Relaxed crystal structures

FeCu (P4/mmm), relaxed in r2SCAN:
{"group": "P4/mmm", "cell": {"a": 2.52, "c": 3.714}, "sites": [["Fe", "1a", 0, 0, 0], ["Cu", "1d", 0.5, 0.5, 0.5]]}
